Relaxed surfaces of Zr2GeTe (P63/mmc)

Miller indices refer to the conventional cell with roughly a = 3.9 Å, c = 14.0 Å. A slab's termination, or an adsorbate's site, needn't be the most stable one. Unless it was free, the lattice is the bulk crystal's, which may come from another functional.

A (0001) slab (4 Ge, 4 Te and 8 Zr atoms), relaxed in r2SCAN+rVV10:
16
Lattice="3.9382 0 0 0 6.8211 0 0 0 28.3751" pbc="T T F"
Te 1.969 5.804 7.467
Zr 0 4.69 9.354
Zr 1.969 0.977 9.503
Ge 1.969 3.379 10.692
Ge 0 6.811 10.933
Zr 0 2.352 12.231
Zr 1.969 5.569 12.281
Te 1.969 1.113 14.144
Te 0 4.524 14.232
Zr 0 2.159 16.094
Zr 1.969 5.763 16.144
Ge 1.969 3.401 17.442
Ge 0 6.789 17.683
Zr 0 4.388 18.872
Zr 1.969 1.28 19.022
Te 0 2.393 20.908

A (0001) slab (2 Ge, 2 Te and 4 Zr atoms), relaxed in r2SCAN+rVV10 with the first 3 atoms held:
8
Lattice="3.9382 0 0 -1.9691 3.4106 0 0 0 26.4372" pbc="T T F"
Ge 0 0 10.844
Zr 0 2.274 12.25
Te 1.969 1.137 14.188
Te 0 2.274 7.497
Zr 1.969 1.137 9.294
Zr 0 2.274 16.115
Ge 0 0 17.568
Zr 1.969 1.137 18.893
